Relaxed structures: CuPd(110) on TiC(001) (rock salt structure)

The metal film is strained to fit the substrate, and the learned potential PET-MAD placed it. DFT then relaxed the substrate's upper half and the film's two nearest planes, with the rest of the film rigid.

The strained film alone (12 Cu and 12 Pd atoms), relaxed in r2SCAN+rVV10:
24
Lattice="3.0553 3.0553 0 -6.1106 6.1106 0 0 0 26.1267" pbc="T T F"
Cu 1.001 2.313 14.248
Cu -1.029 4.341 14.248
Cu -3.067 6.383 14.246
Pd -1.541 1.801 14.267
Pd -3.576 3.837 14.27
Pd -5.616 5.876 14.27
Cu -0.485 0.821 16.358
Cu -2.518 2.859 16.357
Pd 0.026 3.368 16.361
Cu -4.558 4.895 16.362
Pd -2.009 5.405 16.357
Pd -4.048 7.442 16.357
Pd -1.447 1.895 18.472
Cu 1.1 2.405 18.472
Pd -3.484 3.932 18.472
Cu -0.937 4.441 18.472
Pd -5.52 5.969 18.472
Cu -2.974 6.478 18.472
Cu -0.428 0.877 20.57
Cu -2.465 2.914 20.57
Pd 0.081 3.423 20.57
Cu -4.502 4.951 20.57
Pd -1.956 5.46 20.57
Pd -3.993 7.497 20.57

The substrate's slab alone (16 C and 16 Ti atoms), relaxed in r2SCAN+rVV10:
32
Lattice="3.0553 3.0553 0 -6.1106 6.1106 0 0 0 26.1267" pbc="T T F"
C -1.527 4.582 5.5
C 1.528 4.582 5.5
C -4.583 7.637 5.5
C -1.527 7.637 5.5
Ti 0 0 5.599
Ti -3.055 3.055 5.599
Ti 0 3.055 5.599
Ti -3.055 6.11 5.599
C 0 0 7.687
Ti -1.528 1.528 7.687
Ti 1.528 1.528 7.687
C -3.055 3.055 7.687
C 0 3.055 7.687
Ti -4.583 4.583 7.687
Ti -1.528 4.583 7.687
C -3.055 6.111 7.687
Ti 0 0 9.824
C -1.528 1.528 9.84
C 1.528 1.528 9.84
Ti -3.055 3.055 9.824
Ti 0 3.055 9.824
C -4.583 4.583 9.84
C -1.528 4.583 9.84
Ti -3.055 6.111 9.824
Ti -1.528 1.528 11.923
Ti 1.528 1.528 11.923
Ti -4.583 4.583 11.923
Ti -1.528 4.583 11.923
C 0 0.001 12.027
C -3.056 3.056 12.027
C 0 3.056 12.027
C -3.056 6.111 12.027

The strained film alone (12 Cu and 12 Pd atoms), relaxed in r2SCAN+rVV10:
24
Lattice="3.0553 3.0553 0 -6.1106 6.1106 0 0 0 26.1267" pbc="T T F"
Pd -1.231 2.066 14.248
Cu 1.315 2.576 14.224
Pd -3.268 4.103 14.248
Cu -0.721 4.612 14.224
Pd -5.305 6.14 14.248
Cu -2.758 6.649 14.224
Cu -0.213 1.047 16.335
Cu -2.25 3.083 16.335
Pd 0.296 3.593 16.333
Cu -4.287 5.12 16.335
Pd -1.741 5.63 16.333
Pd -3.778 7.667 16.333
Pd -1.23 2.067 18.448
Cu 1.316 2.576 18.448
Pd -3.267 4.104 18.448
Cu -0.721 4.613 18.448
Pd -5.304 6.141 18.448
Cu -2.758 6.65 18.448
Cu -0.212 1.049 20.545
Cu -2.249 3.085 20.545
Pd 0.298 3.595 20.545
Cu -4.285 5.122 20.545
Pd -1.739 5.632 20.545
Pd -3.776 7.668 20.545
